Relaxed structures: Fm-3m Pt(100) on P4/mmm MnPt(001)

2 cells of Pt(100) on 1 of MnPt(001), with [010] along [110]; the film is strained by +1.5% and +1.5% in the plane and −2.5% along its normal. The learned potential PET-MAD placed the film on the substrate, for up to three pairs of terminations. DFT then relaxed up to 6 Å on each side of the interface, with the rest of the substrate held and the rest of the film rigid, and the same atoms of each slab alone.

The interface (8 Mn and 20 Pt atoms), relaxed in r2SCAN+rVV10:
28
Lattice="3.9959 0 0 0 3.9959 0 0 0 38.4" pbc="T T F"
Pt 1.998 0 7.153
Pt 0 1.998 7.153
Mn 0 0 8.977
Mn 1.998 1.998 8.977
Pt 1.998 0 10.802
Pt 0 1.998 10.802
Mn 0 0 12.626
Mn 1.998 1.998 12.626
Pt 1.998 0 14.45
Pt 0 1.998 14.45
Mn 3.994 0.001 16.283
Mn 1.996 1.999 16.285
Pt 1.995 0.003 18.094
Pt 3.993 2.001 18.094
Mn 3.992 0.003 19.959
Mn 1.994 2.001 19.959
Pt 1.993 0.004 21.723
Pt 3.991 2.002 21.723
Pt 3.99 0.004 23.715
Pt 1.992 2.002 23.713
Pt 1.992 0.005 25.612
Pt 3.99 2.003 25.612
Pt 3.99 0.005 27.477
Pt 1.992 2.003 27.477
Pt 1.994 0.005 29.388
Pt 3.992 2.003 29.388
Pt 3.992 0.006 31.251
Pt 1.994 2.004 31.251

The slab of P4/mmm MnPt(001) alone (8 Mn and 8 Pt atoms), relaxed in r2SCAN+rVV10:
16
Lattice="3.9959 0 0 0 3.9959 0 0 0 25.92" pbc="T T F"
Pt 1.998 0 6.575
Pt 0 1.998 6.575
Mn 0 0 8.399
Mn 1.998 1.998 8.399
Pt 1.998 0 10.223
Pt 0 1.998 10.223
Mn 0 0 12.048
Mn 1.998 1.998 12.048
Pt 1.998 0 13.872
Pt 0 1.998 13.872
Mn 0 0 15.691
Mn 1.998 1.998 15.691
Pt 1.998 0 17.556
Pt 0 1.998 17.556
Mn 0 0 19.349
Mn 1.998 1.998 19.349

The strained slab of Fm-3m Pt(100) alone (12 Pt atoms), relaxed in r2SCAN+rVV10:
12
Lattice="3.9959 0 0 0 3.9959 0 0 0 23.04" pbc="T T F"
Pt 1.994 0.002 6.842
Pt 3.992 1.999 6.841
Pt 3.992 0.001 8.684
Pt 1.994 1.999 8.684
Pt 1.993 0.001 10.571
Pt 3.991 1.999 10.571
Pt 3.991 0.002 12.473
Pt 1.993 1.999 12.473
Pt 1.995 0.001 14.385
Pt 3.993 1.999 14.385
Pt 3.993 0.002 16.248
Pt 1.995 2 16.248
